Relaxed structures: Fm-3m LaN(100) on Pm-3m KMnF3(100)

5 cells of LaN(100) on 2 of KMnF3(100), with [031] along [001]; the film is strained by −0.7% and −0.7% in the plane and +0.8% along its normal. The learned potential PET-MAD placed the film on the substrate, for up to three pairs of terminations. DFT then relaxed up to 6 Å on each side of the interface, with the rest of the substrate held and the rest of the film rigid, and the same atoms of each slab alone.

The interface (60 F, 20 K, 45 La, 20 Mn and 45 N atoms), relaxed in r2SCAN+rVV10:
190
Lattice="5.8731 5.8731 0 -5.8731 5.8731 0 0 0 56" pbc="T T F"
F -2.935 2.935 7.431
F -0.009 5.875 7.43
F 5.864 5.875 7.43
F -2.935 8.809 7.431
K 0 2.938 7.644
K -2.93 5.878 7.643
K 2.943 5.878 7.643
K 0 8.811 7.644
F -1.469 1.468 9.436
Mn 2.935 2.936 9.377
F -4.404 4.408 9.431
F -1.467 4.405 9.434
F 1.469 4.408 9.431
F 4.406 4.405 9.434
Mn -0.001 5.872 9.376
Mn 5.872 5.872 9.376
F -4.403 7.34 9.434
F -1.469 7.341 9.436
F 1.47 7.34 9.434
Mn 2.935 8.809 9.377
K -0.002 2.937 11.422
F 2.935 2.936 11.37
F -5.871 5.873 11.368
K -2.939 5.874 11.42
F 0.002 5.873 11.368
K 2.934 5.874 11.42
K -0.002 8.81 11.422
F 2.935 8.809 11.37
Mn 0 0 13.344
F -1.468 1.468 13.344
F 1.468 1.468 13.344
Mn -2.937 2.937 13.344
Mn 2.937 2.937 13.344
F -4.405 4.405 13.344
F -1.468 4.405 13.344
F 1.468 4.405 13.344
F 4.405 4.405 13.344
Mn 0 5.873 13.344
F -1.468 7.341 13.344
F 1.468 7.341 13.344
F 0 0 15.42
F -2.937 2.937 15.42
K 0 2.937 15.42
F 2.937 2.937 15.42
K -2.937 5.873 15.42
F 0 5.873 15.42
K 2.936 5.873 15.42
K 0 8.81 15.42
Mn 0 0 17.497
F -1.468 1.468 17.497
F 1.468 1.468 17.497
Mn -2.937 2.937 17.497
Mn 2.937 2.937 17.497
F -4.405 4.405 17.497
F -1.468 4.405 17.497
F 1.468 4.405 17.497
F 4.405 4.405 17.497
Mn 0 5.873 17.497
F -1.468 7.341 17.497
F 1.468 7.341 17.497
F 0 0 19.573
F -2.937 2.937 19.573
K 0 2.937 19.573
F 2.937 2.937 19.573
K -2.937 5.873 19.573
F 0 5.873 19.573
K 2.936 5.873 19.573
K 0 8.81 19.573
F -1.422 4.431 21.532
F -1.503 7.375 21.527
F 1.423 1.428 21.572
F 4.351 4.386 21.612
F 1.538 7.339 21.647
F 1.498 10.242 21.55
Mn -2.864 2.932 21.677
Mn 2.872 2.944 21.681
F 1.434 4.438 21.684
Mn 0.004 5.931 21.675
F 4.433 7.299 21.677
Mn -0.021 11.676 21.675
K 0.027 8.794 23.285
K 0.015 2.902 23.4
K -2.95 5.862 23.381
F -2.504 3.146 23.741
F -0.204 6.301 23.745
F 2.564 2.788 23.761
F 0.056 11.286 23.769
K 2.881 5.94 23.932
F 1.303 7.946 25.48
F 0.544 1.263 25.588
F -0.317 4.513 25.587
F -3.552 4.682 25.641
F -2.397 6.927 25.626
F -1.018 9.264 25.602
Mn 2.083 2.52 25.902
Mn -1.989 3.401 25.894
Mn -0.385 6.886 25.858
F 3.859 7.266 25.923
Mn 0.345 10.828 25.862
F 2.337 4.51 26.025
La -2.927 5.893 27.928
N -0.462 6.938 27.933
La 1.834 8.097 27.923
N 0.461 10.735 27.928
La -0.624 1.243 27.966
N 1.862 2.373 28.026
N -1.828 3.564 28.006
La 0.688 4.714 27.952
La -1.802 9.592 27.963
N 2.946 5.953 28.398
N -2.921 5.899 30.473
N -1.69 9.402 30.546
N -0.525 1.254 30.593
La 1.773 2.372 30.591
La -1.738 3.571 30.583
N 0.562 4.683 30.574
La -0.568 7.093 30.554
N 1.715 8.29 30.558
La 0.604 10.592 30.566
La 2.952 5.917 30.696
La -0.572 1.209 33.272
N 1.777 2.384 33.272
N -1.747 3.558 33.272
La 0.603 4.733 33.272
La -2.921 5.907 33.272
N 2.952 5.907 33.272
N -0.572 7.082 33.272
La 1.777 8.257 33.272
La -1.747 9.431 33.272
N 0.603 10.606 33.272
N -0.572 1.209 35.937
La 1.777 2.384 35.937
La -1.747 3.558 35.937
N 0.603 4.733 35.937
N -2.921 5.907 35.937
La 2.952 5.907 35.937
La -0.572 7.082 35.937
N 1.777 8.257 35.937
N -1.747 9.431 35.937
La 0.603 10.606 35.937
La -0.572 1.209 38.601
N 1.777 2.384 38.601
N -1.747 3.558 38.601
La 0.603 4.733 38.601
La -2.921 5.907 38.601
N 2.952 5.907 38.601
N -0.572 7.082 38.601
La 1.777 8.257 38.601
La -1.747 9.431 38.601
N 0.603 10.606 38.601
N -0.572 1.209 41.266
La 1.777 2.384 41.266
La -1.747 3.558 41.266
N 0.603 4.733 41.266
N -2.921 5.907 41.266
La 2.952 5.907 41.266
La -0.572 7.082 41.266
N 1.777 8.257 41.266
N -1.747 9.431 41.266
La 0.603 10.606 41.266
La -0.572 1.209 43.931
N 1.777 2.384 43.931
N -1.747 3.558 43.931
La 0.603 4.733 43.931
La -2.921 5.907 43.931
N 2.952 5.907 43.931
N -0.572 7.082 43.931
La 1.777 8.257 43.931
La -1.747 9.431 43.931
N 0.603 10.606 43.931
La 1.78 2.385 46.533
La -1.744 3.559 46.533
La 2.954 5.908 46.533
La -0.57 7.083 46.533
La 0.605 10.607 46.533
N -0.576 1.214 46.615
N 0.599 4.738 46.615
N -2.925 5.913 46.615
N 1.773 8.262 46.615
N -1.751 9.437 46.615
N 1.776 2.38 48.978
N -1.748 3.554 48.978
N 2.95 5.903 48.978
N -0.574 7.078 48.978
N 0.601 10.602 48.978
La -0.571 1.212 49.077
La 0.604 4.736 49.077
La -2.92 5.91 49.077
La 1.778 8.26 49.077
La -1.745 9.434 49.077

The strained slab of Fm-3m LaN(100) alone (45 La and 45 N atoms), relaxed in r2SCAN+rVV10:
90
Lattice="5.8731 5.8731 0 -5.8731 5.8731 0 0 0 34.56" pbc="T T F"
La -0.569 1.2 6.678
La 0.606 4.723 6.678
La -2.918 5.899 6.678
La 1.78 8.248 6.678
La -1.744 9.423 6.677
N 1.738 2.324 6.839
N -1.785 3.498 6.839
N 2.914 5.846 6.839
N -0.611 7.021 6.839
N 0.564 10.544 6.839
N -0.579 1.19 9.149
N 0.596 4.714 9.15
N -2.928 5.889 9.149
N 1.77 8.238 9.149
La 1.772 2.363 9.249
La -1.752 3.537 9.249
La 2.947 5.886 9.249
La -0.577 7.061 9.249
N -1.754 9.413 9.15
La 0.597 10.585 9.249
La -0.581 1.184 11.951
N 1.768 2.359 11.951
N -1.756 3.534 11.951
La 0.594 4.708 11.951
La -2.93 5.883 11.951
N 2.943 5.883 11.951
N -0.581 7.057 11.951
La 1.768 8.232 11.951
La -1.755 9.407 11.951
N 0.594 10.581 11.951
N -0.581 1.184 14.615
La 1.768 2.359 14.615
La -1.756 3.534 14.615
N 0.594 4.708 14.615
N -2.93 5.883 14.615
La 2.943 5.883 14.615
La -0.581 7.057 14.615
N 1.768 8.232 14.615
N -1.755 9.407 14.615
La 0.594 10.581 14.615
La -0.581 1.184 17.28
N 1.768 2.359 17.28
N -1.756 3.534 17.28
La 0.594 4.708 17.28
La -2.93 5.883 17.28
N 2.943 5.883 17.28
N -0.581 7.057 17.28
La 1.768 8.232 17.28
La -1.755 9.407 17.28
N 0.594 10.581 17.28
N -0.581 1.184 19.945
La 1.768 2.359 19.945
La -1.756 3.534 19.945
N 0.594 4.708 19.945
N -2.93 5.883 19.945
La 2.943 5.883 19.945
La -0.581 7.057 19.945
N 1.768 8.232 19.945
N -1.755 9.407 19.945
La 0.594 10.581 19.945
La -0.581 1.184 22.61
N 1.768 2.359 22.61
N -1.756 3.534 22.61
La 0.594 4.708 22.61
La -2.93 5.883 22.61
N 2.943 5.883 22.61
N -0.581 7.057 22.61
La 1.768 8.232 22.61
La -1.755 9.407 22.61
N 0.594 10.581 22.61
La 1.771 2.36 25.212
La -1.753 3.534 25.212
La 2.945 5.884 25.212
La -0.579 7.058 25.212
La 0.596 10.582 25.212
N -0.585 1.19 25.294
N 0.59 4.713 25.294
N -2.934 5.888 25.294
N 1.764 8.237 25.294
N -1.76 9.412 25.294
N 1.767 2.355 27.657
N -1.757 3.529 27.657
N 2.941 5.878 27.657
N -0.583 7.053 27.657
N 0.592 10.577 27.657
La -0.58 1.187 27.756
La 0.595 4.711 27.756
La -2.929 5.886 27.756
La 1.77 8.235 27.756
La -1.754 9.409 27.756

The interface (60 F, 20 K, 45 La, 20 Mn and 45 N atoms), relaxed in r2SCAN+rVV10:
190
Lattice="5.8731 5.8731 0 -5.8731 5.8731 0 0 0 56" pbc="T T F"
F -1.467 1.469 7.109
F 1.468 1.473 7.111
F -4.409 4.411 7.11
F -1.472 4.406 7.109
F 1.464 4.411 7.11
F 4.401 4.406 7.109
F -1.467 7.342 7.109
F 1.468 7.346 7.111
Mn -0.002 0.001 7.162
Mn 2.934 2.937 7.162
Mn -0.002 5.874 7.162
Mn 2.934 8.81 7.162
K -2.933 5.876 9.049
K 2.941 5.876 9.049
K 0 2.944 9.052
F 2.935 2.936 9.12
F -0.003 5.873 9.12
F 5.87 5.873 9.12
K 0 8.817 9.052
F 2.935 8.809 9.12
F 1.467 1.47 11.091
Mn 2.934 2.935 11.095
F -4.405 4.409 11.09
F -1.466 4.403 11.091
F 1.468 4.409 11.09
Mn -0.002 5.872 11.094
Mn 5.872 5.872 11.094
F -1.47 7.341 11.091
F 1.467 7.343 11.091
F 4.403 7.341 11.091
Mn 2.934 8.809 11.095
F -1.466 10.276 11.091
F 0 0 13.062
F -2.937 2.937 13.062
K 0 2.937 13.062
F 2.937 2.937 13.062
K -2.937 5.873 13.062
F 0 5.873 13.062
K 2.936 5.873 13.062
K 0 8.81 13.062
Mn 0 0 15.139
F -1.468 1.468 15.139
F 1.468 1.468 15.139
Mn -2.937 2.937 15.139
Mn 2.937 2.937 15.139
F -4.405 4.405 15.139
F -1.468 4.405 15.139
F 1.468 4.405 15.139
F 4.405 4.405 15.139
Mn 0 5.873 15.139
F -1.468 7.341 15.139
F 1.468 7.341 15.139
F 0 0 17.215
F -2.937 2.937 17.215
K 0 2.937 17.215
F 2.937 2.937 17.215
K -2.937 5.873 17.215
F 0 5.873 17.215
K 2.936 5.873 17.215
K 0 8.81 17.215
Mn 0 0 19.292
F -1.468 1.468 19.292
F 1.468 1.468 19.292
Mn -2.937 2.937 19.292
Mn 2.937 2.937 19.292
F -4.405 4.405 19.292
F -1.468 4.405 19.292
F 1.468 4.405 19.292
F 4.405 4.405 19.292
Mn 0 5.873 19.292
F -1.468 7.341 19.292
F 1.468 7.341 19.292
K 0.002 2.936 21.309
K -2.935 5.875 21.299
K 2.935 5.871 21.299
K -0.002 8.809 21.31
F -0.054 5.962 21.357
F 2.845 8.759 21.356
F -2.846 8.864 21.358
F 0.051 11.653 21.357
F -1.522 4.386 23.227
F 1.45 4.457 23.224
F 4.422 7.286 23.226
F -4.349 7.356 23.224
Mn 2.912 3.002 23.45
Mn -0.065 5.847 23.446
Mn -5.806 5.895 23.444
Mn 2.96 8.742 23.441
F 1.422 7.312 23.467
F -1.491 7.392 23.468
F 1.485 10.219 23.477
F -1.407 10.29 23.478
K 0.009 8.778 25.137
K -2.947 5.868 25.185
K 2.969 5.875 25.187
K -0.005 2.951 25.252
F 2.664 3.286 25.48
F -0.352 5.626 25.48
F -5.541 6.152 25.477
F 3.19 8.475 25.477
La 2.351 4.092 28.169
La -1.154 5.372 28.17
La -4.818 6.448 28.161
La 3.43 7.756 28.162
N 0.021 2.941 28.289
N 1.269 6.508 28.35
N -3.534 4.213 28.351
N 4.651 5.255 28.356
N -2.28 7.597 28.355
La -0.051 8.852 28.36
N 2.326 4.119 30.696
N -1.174 5.33 30.697
N -4.761 6.487 30.7
N 3.484 7.706 30.701
N -0.033 8.847 30.698
La -0.032 2.972 30.75
La -3.528 4.174 30.79
La 4.641 5.355 30.79
La 1.167 6.471 30.786
La -2.412 7.649 30.787
N -0.027 2.973 33.477
N -3.551 4.147 33.477
La 2.322 4.147 33.477
La -1.202 5.322 33.477
N 4.671 5.322 33.477
La -4.726 6.497 33.477
N 1.147 6.497 33.477
N -2.377 7.671 33.477
La 3.496 7.671 33.477
La -0.027 8.846 33.477
La -0.027 2.973 36.142
La -3.551 4.147 36.142
N 2.322 4.147 36.142
N -1.202 5.322 36.142
La 4.671 5.322 36.142
N -4.726 6.497 36.142
La 1.147 6.497 36.142
La -2.377 7.671 36.142
N 3.496 7.671 36.142
N -0.027 8.846 36.142
N -0.027 2.973 38.806
N -3.551 4.147 38.806
La 2.322 4.147 38.806
La -1.202 5.322 38.806
N 4.671 5.322 38.806
La -4.726 6.497 38.806
N 1.147 6.497 38.806
N -2.377 7.671 38.806
La 3.496 7.671 38.806
La -0.027 8.846 38.806
La -0.027 2.973 41.471
La -3.551 4.147 41.471
N 2.322 4.147 41.471
N -1.202 5.322 41.471
La 4.671 5.322 41.471
N -4.726 6.497 41.471
La 1.147 6.497 41.471
La -2.377 7.671 41.471
N 3.496 7.671 41.471
N -0.027 8.846 41.471
N -0.027 2.973 44.136
N -3.551 4.147 44.136
La 2.322 4.147 44.136
La -1.202 5.322 44.136
N 4.671 5.322 44.136
La -4.726 6.497 44.136
N 1.147 6.497 44.136
N -2.377 7.671 44.136
La 3.496 7.671 44.136
La -0.027 8.846 44.136
La -0.025 2.974 46.738
La -3.549 4.148 46.738
La 4.673 5.323 46.738
La 1.15 6.498 46.738
La -2.374 7.672 46.738
N 2.318 4.153 46.82
N -1.206 5.327 46.82
N -4.73 6.502 46.82
N 3.493 7.677 46.82
N -0.031 8.851 46.82
N -0.029 2.969 49.183
N -3.553 4.143 49.183
N 4.669 5.318 49.183
N 1.146 6.492 49.183
N -2.378 7.667 49.183
La 2.323 4.15 49.282
La -1.201 5.325 49.282
La -4.724 6.5 49.282
La 3.498 7.674 49.282
La -0.026 8.849 49.282
